Relaxed structures: MgS0.5Se0.5/In0.125Ga0.875As0.75P0.25 on Ge(110)

Each layer is strained to the substrate's lattice, and an alloy is one quasirandom cell.

Bulk In0.125Ga0.875As0.75P0.25, strained in its (110) plane (12 As, 14 Ga, 2 In and 4 P atoms), relaxed in r2SCAN+rVV10:
32
Lattice="7.9903 0 0 0 11.3 0 0 0 7.9915" pbc="T T T"
As 2.013 4.36 0.92
As 5.967 4.272 1.009
Ga 4.011 5.733 1.034
Ga 7.967 5.702 0.986
As 5.986 9.849 0.989
As 2.004 9.875 1.003
Ga 4.018 11.286 0.981
Ga 7.967 11.283 0.981
As 7.887 1.4 2.929
As 4.095 1.312 3.025
In 2.017 2.833 2.991
Ga 5.971 2.871 3.035
P 4.004 7.053 3.007
As 7.984 7.077 3.02
Ga 2.06 8.44 3.033
Ga 5.933 8.446 3.026
P 5.981 4.252 4.987
Ga 7.929 5.638 5.007
Ga 4.053 5.675 4.966
P 2.1 9.79 4.988
P 5.895 9.773 4.996
Ga 4.011 11.192 5.013
In 7.982 11.191 5.008
As 2.006 4.334 5.077
As 4.004 1.401 6.968
Ga 2.025 2.857 7.002
Ga 5.969 2.888 6.956
As 4.017 7.068 6.988
As 7.97 7.098 6.968
Ga 2.02 8.474 6.955
Ga 5.974 8.486 6.959
As 7.986 1.492 7.054

A superlattice of the two layers (24 As, 28 Ga, 4 In, 32 Mg, 8 P, 16 S and 16 Se atoms), relaxed in r2SCAN:
128
Lattice="7.9903 0 0 0 11.3 0 0 0 32.7496" pbc="T T T"
S 5.995 4.105 0.966
Mg 0.005 5.523 1.004
Mg 3.992 5.493 1.031
S 1.987 9.765 0.952
Se 6.009 9.801 1.025
Mg 3.925 11.245 1.028
S 1.996 4.094 1.062
Mg 0.079 11.296 1.144
Mg 6.053 2.732 3.025
Mg 1.995 8.442 3.035
Mg 5.999 8.363 3.14
S 0.025 1.319 3.193
Se 3.97 1.309 3.169
Mg 1.936 2.807 3.166
Se 0.029 6.859 3.172
Se 3.972 6.876 3.155
Se 6.019 4.033 5.233
Se 1.974 9.768 5.23
Se 6.016 9.785 5.248
Mg 0.006 0.058 5.279
S 1.976 4.051 5.276
Mg 0.063 5.543 5.343
Mg 3.936 5.47 5.261
Mg 3.989 11.285 5.337
Mg 1.994 2.735 7.338
Mg 6.056 8.318 7.321
S 0.024 1.311 7.375
S 3.973 1.317 7.374
Mg 5.998 2.666 7.39
S 0.021 6.888 7.371
Se 3.973 6.884 7.363
Mg 1.932 8.389 7.381
S 1.974 4.066 9.385
S 6.015 4.064 9.387
Mg 3.994 5.416 9.43
Mg 0 5.489 9.367
S 1.976 9.781 9.385
Se 6.015 9.782 9.391
Mg 3.93 11.215 9.367
Mg 0.066 11.281 9.427
Mg 6.053 2.732 11.426
Mg 1.993 8.439 11.422
S 0.023 1.315 11.478
Se 3.969 1.303 11.505
Mg 1.932 2.805 11.473
Se 0.022 6.852 11.525
Se 3.972 6.859 11.522
Mg 5.995 8.37 11.496
Mg 0.003 0.068 13.587
S 1.97 4.024 13.583
Se 6.018 4.009 13.627
Mg 3.934 5.44 13.638
Se 1.969 9.788 13.577
Se 6.017 9.811 13.575
Mg 0.06 5.519 13.712
Mg 3.987 11.289 13.699
S 0.01 1.273 15.742
Mg 1.993 2.727 15.661
S 7.989 6.925 15.732
Se 3.993 6.961 15.701
Mg 1.921 8.429 15.729
Mg 6.065 8.398 15.67
S 3.981 1.286 15.792
Mg 5.994 2.682 15.807
As 2.006 4.434 17.585
As 5.984 9.897 17.738
Ga 4.016 0.004 17.817
Ga 7.96 0 17.788
As 5.971 4.354 17.786
Ga 7.976 5.736 17.821
As 1.997 9.954 17.805
Ga 3.998 5.76 17.882
As 7.88 1.55 19.637
In 2.017 2.981 19.712
As 4.099 1.458 19.771
Ga 5.971 3.03 19.83
P 3.999 7.186 19.776
As 7.983 7.216 19.776
Ga 2.057 8.578 19.838
Ga 5.93 8.586 19.807
In 7.983 0.035 21.733
Ga 4.049 5.802 21.734
Ga 4.009 0.028 21.766
P 5.981 4.384 21.785
As 2.004 4.452 21.833
Ga 7.931 5.766 21.765
P 2.098 9.926 21.782
P 5.895 9.908 21.773
As 4.003 1.533 23.727
Ga 5.969 3.015 23.742
As 7.973 7.226 23.73
Ga 2.019 8.608 23.743
Ga 5.974 8.616 23.734
As 7.985 1.615 23.808
Ga 2.023 2.986 23.774
As 4.014 7.197 23.754
Ga 4.019 0.12 25.732
Ga 7.968 0.116 25.743
As 2.014 4.475 25.705
Ga 7.972 5.827 25.74
As 5.971 4.4 25.783
Ga 4.01 5.858 25.791
As 2.006 10.01 25.778
As 5.987 9.982 25.757
As 7.888 1.519 27.707
As 4.098 1.441 27.775
In 2.017 2.961 27.803
Ga 5.977 2.998 27.809
P 4.004 7.188 27.757
As 7.986 7.21 27.765
Ga 2.06 8.576 27.804
Ga 5.935 8.581 27.795
P 5.986 4.401 29.75
Ga 4.056 5.829 29.718
Ga 4.014 0.038 29.774
In 7.982 0.028 29.811
Ga 7.931 5.794 29.76
P 2.104 9.929 29.766
P 5.893 9.903 29.776
As 2.007 4.488 29.89
Ga 5.983 2.925 31.624
Ga 2.025 8.493 31.633
Ga 5.973 8.498 31.649
As 4.006 1.506 31.737
Ga 2.015 2.903 31.728
As 4.011 7.108 31.785
As 7.982 7.162 31.766
As 7.987 1.588 31.883
